Relaxed structures from a DFT study of HfCl4 (P2/c)

They can include metastable forms and reference structures, such as a clean host or a free molecule. Learned potentials proposed many of the starting structures, and made any amorphous part.

A crystal (HfCl4), relaxed in rev-vdW-DF2:
{"group": "P2/c", "cell": {"a": 6.325, "b": 7.413, "c": 6.195, "beta": 108.62}, "sites": [["Cl", "4g", 0.2279, 0.3919, 0.4957], ["Cl", "4g", 0.255, 0.1365, 0.9809], ["Hf", "2e", 0, 0.3361, 0.75]]}
